Relaxed surfaces of Mg6NiO8 (Fm-3m)

Miller indices refer to the conventional cell with roughly a = 8.3 Å. A slab's termination, or an adsorbate's site, needn't be the most stable one. Unless it was free, the lattice is the bulk crystal's, which may come from another functional.

A (100) slab (18 Mg, 3 Ni and 24 O atoms), relaxed in r2SCAN with the first 15 atoms held:
45
Lattice="5.8887 0 0 0 5.8887 0 0 0 24.9182" pbc="T T F"
O 2.944 2.944 11.324
O 2.944 0 11.512
Mg 1.472 1.472 11.512
Mg 4.417 1.472 11.512
O 0 2.944 11.512
Mg 1.472 4.417 11.512
Mg 4.417 4.417 11.512
O 0 0 11.701
Ni 0 0 13.594
Mg 2.944 0 13.594
O 1.339 1.339 13.594
O 4.55 1.339 13.594
Mg 0 2.944 13.594
O 1.339 4.55 13.594
O 4.55 4.55 13.594
O 0 0 7.115
O 2.944 0 7.351
Mg 1.423 1.423 7.398
Mg 4.466 1.423 7.398
O 0 2.944 7.351
Mg 1.423 4.466 7.398
Mg 4.466 4.466 7.398
O 2.944 2.944 7.475
Mg 2.944 0 9.432
O 1.608 1.608 9.441
O 4.28 1.608 9.441
Mg 0 2.944 9.432
Ni 2.944 2.944 9.423
O 1.608 4.28 9.441
O 4.28 4.28 9.441
O 0 0 15.482
O 2.944 0 15.668
Mg 1.454 1.454 15.687
Mg 4.435 1.454 15.687
O 0 2.944 15.668
Mg 1.454 4.435 15.687
Mg 4.435 4.435 15.687
O 2.944 2.944 15.83
Ni 2.944 2.944 17.636
O 1.635 1.635 17.741
O 4.254 1.635 17.741
O 1.635 4.254 17.741
O 4.254 4.254 17.741
Mg 2.944 0 17.785
Mg 0 2.944 17.785

A (211) slab (36 Mg, 6 Ni and 48 O atoms), relaxed in r2SCAN:
90
Lattice="5.8887 0 0 0 14.4243 0 0 0 24.5196" pbc="T T F"
O 1.291 8.677 7.223
O 4.495 8.703 7.234
Mg 4.458 4.941 7.386
Mg 4.128 12.626 7.561
O 3.077 14.334 7.737
O 5.825 5.966 8.048
Mg 2.877 9.64 7.953
Ni 5.863 9.617 7.967
O 2.974 5.861 8.113
O 5.763 13.417 8.158
Mg 2.875 2.229 8.298
Mg 1.447 7.108 8.467
O 4.43 10.92 8.575
Mg 4.438 7.275 8.701
O 1.336 10.735 8.724
O 4.284 3.553 8.763
Mg 1.47 14.258 8.917
O 1.618 3.549 8.98
Mg 4.505 0.136 9.143
O 5.851 8.588 9.465
Mg 0.103 4.778 9.631
O 2.948 8.425 9.622
Mg 0.054 12.009 9.608
Ni 2.95 4.751 9.651
O 0.074 1.152 9.975
O 2.995 1.235 9.952
O 1.658 5.841 10.416
O 4.297 5.842 10.413
Mg 1.48 9.616 10.44
Mg 4.372 9.684 10.438
Mg 1.499 2.4 10.716
Mg 4.465 2.429 10.717
O 1.366 13.337 10.702
O 4.552 13.362 10.74
Mg 2.961 7.202 11.242
O 2.989 3.723 11.268
O 5.874 10.83 11.319
Ni 0.028 0.007 11.515
O 0.026 3.615 11.452
O 2.949 10.733 11.505
Mg 2.949 0.015 11.567
Mg 4.456 4.828 12.244
O 1.643 8.518 12.215
O 4.296 8.529 12.198
O 1.352 1.087 12.321
O 4.587 1.098 12.304
Mg 1.512 4.789 12.276
Mg 1.478 12.011 12.253
Mg 4.422 12.03 12.267
Mg 0.004 9.601 12.953
Ni 2.973 9.609 13.005
O 0.004 13.308 13.015
O 2.97 6.002 13.067
O 2.93 13.21 13.2
Mg 0.017 2.414 13.277
O 0.044 5.893 13.252
Mg 1.521 7.188 13.802
Mg 4.444 7.216 13.804
O 1.608 10.678 13.78
O 4.31 10.704 13.817
Mg 4.425 0 14.08
O 1.352 3.774 14.106
O 4.602 3.775 14.104
Mg 1.428 14.357 14.082
O 3.018 8.464 14.544
O 0.051 8.381 14.567
O 0.004 1.191 14.897
Mg 3.048 4.839 14.888
Ni 0.005 4.865 14.869
Mg 2.998 12.031 14.912
O 2.907 1.028 15.055
Mg 1.56 9.481 15.377
O 4.562 6.067 15.539
Mg 4.415 9.783 15.602
Mg 1.494 2.342 15.819
O 1.34 6.064 15.756
O 4.28 13.305 15.796
O 1.486 13.12 15.944
Mg 4.391 2.508 16.053
Mg 5.819 7.388 16.221
O 0.03 3.756 16.407
O 2.819 10.624 16.361
O 2.881 3.65 16.471
Ni 2.919 -0.001 16.552
Mg 5.822 14.401 16.566
O 0.133 9.707 16.783
Mg 1.184 11.415 16.958
Mg 1.514 4.675 17.134
O 1.55 0.914 17.285
O 4.235 0.939 17.297

A (210) slab (36 Mg, 6 Ni and 48 O atoms), relaxed in r2SCAN with the first 32 atoms held:
90
Lattice="8.3279 0 0 -4.164 9.3109 0 0 0 24.8146" pbc="T T F"
O 0 3.893 10.206
O 4.164 1.015 10.884
Mg 2.082 0.931 11.053
Mg 6.246 0.931 11.053
O -1.894 5.587 11.053
Ni 0 5.587 11.053
O 1.894 5.587 11.053
O 0 0.847 11.221
O 0 7.28 11.9
Mg 0 2.793 11.984
O 2.082 2.793 11.984
Mg 4.164 2.793 11.984
O 6.246 2.793 11.984
Mg -2.082 7.449 11.984
Mg 2.082 7.449 11.984
O 4.164 7.617 12.068
O 0 4.74 12.747
Ni 0 0 12.915
O 1.894 0 12.915
O 6.434 0 12.915
Mg -2.082 4.655 12.915
Mg 2.082 4.655 12.915
O 4.164 4.571 13.083
O 0 1.694 13.762
Mg 2.082 1.862 13.846
Mg 6.246 1.862 13.846
O -2.082 6.518 13.846
Mg 0 6.518 13.846
O 2.082 6.518 13.846
Mg 4.164 6.518 13.846
O 4.164 2.031 13.93
O 4.164 8.464 14.609
O 0 3.061 7.129
O -2.398 7.592 7.348
O 2.398 7.592 7.348
Mg 1.941 2.924 7.431
Mg 6.387 2.924 7.431
O 4.164 2.767 7.455
Ni 4.164 7.652 7.519
Mg 4.164 4.596 8.349
Mg 0 4.654 8.283
O 2.111 4.659 8.325
O 6.217 4.659 8.325
O 4.164 9.236 8.279
Mg -2.011 9.273 8.297
Mg 2.011 9.273 8.297
O 4.164 0.156 8.377
O 4.164 6.617 8.971
O 2.269 1.836 9.118
O 6.059 1.836 9.118
Ni 4.164 1.853 9.138
Mg -2.044 6.515 9.078
Mg 2.044 6.515 9.078
O 0 6.438 9.336
O 4.164 3.543 10.063
Mg 2.087 3.74 10.145
Mg 6.241 3.74 10.145
O -2.087 8.371 10.141
Mg 0 8.377 10.148
O 2.087 8.371 10.141
Mg 4.164 8.393 10.184
O 2.281 3.735 14.739
O 6.047 3.735 14.739
Mg -2.121 8.388 14.746
Mg 2.121 8.388 14.746
Ni 4.164 3.727 14.762
O 0 8.341 14.902
O 4.164 5.428 15.624
O 2.091 0.939 15.781
O 6.237 0.939 15.781
Mg 0 0.961 15.841
Mg 4.164 0.967 15.787
Mg -2.094 5.621 15.796
Mg 2.094 5.621 15.796
O 0 5.803 15.833
Mg 1.986 2.868 16.527
O 4.164 2.853 16.479
Mg 6.342 2.868 16.527
Ni 0 7.54 16.523
O -1.834 7.459 16.554
O 1.834 7.459 16.554
O 0 2.771 16.677
Mg 0 4.528 17.45
Mg 4.164 4.584 17.471
Mg -2.258 9.066 17.494
O 0 9.098 17.513
Mg 2.258 9.066 17.494
O 2.103 4.563 17.554
O 6.224 4.563 17.554
O 4.164 9.292 17.642

A (311) slab (30 Mg, 5 Ni and 40 O atoms), relaxed in r2SCAN with the first 27 atoms held:
75
Lattice="5.8887 0 0 -2.9444 9.7653 0 0 0 26.7044" pbc="T T F"
Mg 1.472 0.444 11.384
Mg 4.417 0.444 11.384
Ni 0 5.327 11.384
Mg 2.944 5.327 11.384
O 0 1.776 12.012
O -1.339 6.538 11.955
O 1.339 6.538 11.955
O 2.944 1.695 12.182
Mg 1.472 3.107 12.639
Mg 4.417 3.107 12.639
Mg 0 7.99 12.639
O 0 4.519 13.097
O 2.944 4.439 13.267
O -1.339 9.442 13.324
O 1.339 9.442 13.324
Mg 0 0.888 13.895
Ni 2.944 0.888 13.895
Mg -1.472 5.77 13.895
Mg 1.472 5.77 13.895
O 1.605 2.099 14.466
O 4.283 2.099 14.466
O 0 7.102 14.523
O 2.944 7.022 14.693
Mg 2.944 3.551 15.15
Mg -1.472 8.434 15.15
Mg 1.472 8.434 15.15
O 2.944 0.08 15.608
O 0 1.056 7.154
Mg 1.379 2.345 7.739
Mg 4.51 2.345 7.739
Mg 2.944 7.512 7.733
O 2.944 3.572 7.869
O 0 3.652 8.273
O -1.529 8.603 8.275
O 1.529 8.603 8.275
Ni 0 0.09 8.8
Mg 1.48 4.805 8.927
Mg 4.409 4.805 8.927
Mg 0 9.694 8.923
O 2.944 6.194 9.229
O 1.405 1.263 9.413
O 4.484 1.263 9.413
O 0 6.15 9.59
Mg -1.443 7.569 10.129
Mg 1.443 7.569 10.129
Mg 0 2.662 10.199
O 2.944 8.959 10.517
O 1.367 4.113 10.797
O 4.522 4.113 10.797
O 0 8.87 10.753
O 0 0.014 15.725
O 1.589 4.995 15.812
O 4.3 4.995 15.812
Mg 1.478 1.298 16.417
Mg 4.411 1.298 16.417
Mg 0 6.214 16.413
Ni 2.944 6.201 16.381
O 2.944 2.653 16.978
O -1.611 7.413 16.954
O 1.611 7.413 16.954
O 0 2.624 17.174
Mg 1.475 3.968 17.726
Mg 4.413 3.968 17.726
Mg 2.944 8.894 17.952
O 2.944 5.322 18.065
O 1.33 0.586 18.299
O 4.559 0.586 18.299
O 0 5.483 18.336
Ni 0 1.847 18.815
Mg -1.573 6.573 18.831
Mg 1.573 6.573 18.831
Mg 2.944 1.644 18.916
O 1.368 2.838 19.384
O 4.521 2.838 19.384
O 2.944 7.672 19.523
